Relaxed crystal structures

BaZrN2 (P4/nmm), relaxed in LDA:
{"group": "P4/nmm", "origin": 2, "cell": {"a": 4.107, "c": 8.242}, "sites": [["Ba", "2c", 0.25, 0.25, 0.3478], ["Zr", "2c", 0.25, 0.25, 0.9125], ["N", "2a", 0.75, 0.25, 0], ["N", "2c", 0.25, 0.25, 0.6726]]}

Li2ZrN2 (P-3m1), relaxed in LDA:
{"group": "P-3m1", "cell": {"a": 3.233, "c": 5.338}, "sites": [["Li", "2d", "1/3", "2/3", 0.3841], ["Zr", "1a", 0, 0, 0], ["N", "2d", "1/3", "2/3", 0.7754]]}
